Relaxed crystal structures

LiCuO2 (C2/m), no spin, relaxed in r2SCAN:
{"group": "C2/m", "cell": {"a": 5.723, "b": 2.693, "c": 5.699, "beta": 122.12}, "sites": [["Cu", "2a", 0, 0, 0], ["Li", "2d", 0, 0.5, 0.5], ["O", "4i", 0.3259, 0, 0.7492]]}

NaCuO2 (Fd-3m), relaxed in r2SCAN:
{"group": "Fd-3m", "origin": 2, "cell": {"a": 8.594}, "sites": [["Na", "16c", 0, 0, 0], ["Cu", "16d", 0.5, 0.5, 0.5], ["O", "32e", 0.2653, 0.2653, 0.2653]]}

CuMn2O4 (I41/amd), relaxed in r2SCAN:
{"group": "I4_1/amd", "origin": 2, "cell": {"a": 5.823, "c": 8.468}, "sites": [["Cu", "4a", 0, 0.75, 0.125], ["Mn", "8d", 0, 0, 0.5], ["O", "16h", 0, 0.4744, 0.2636]]}
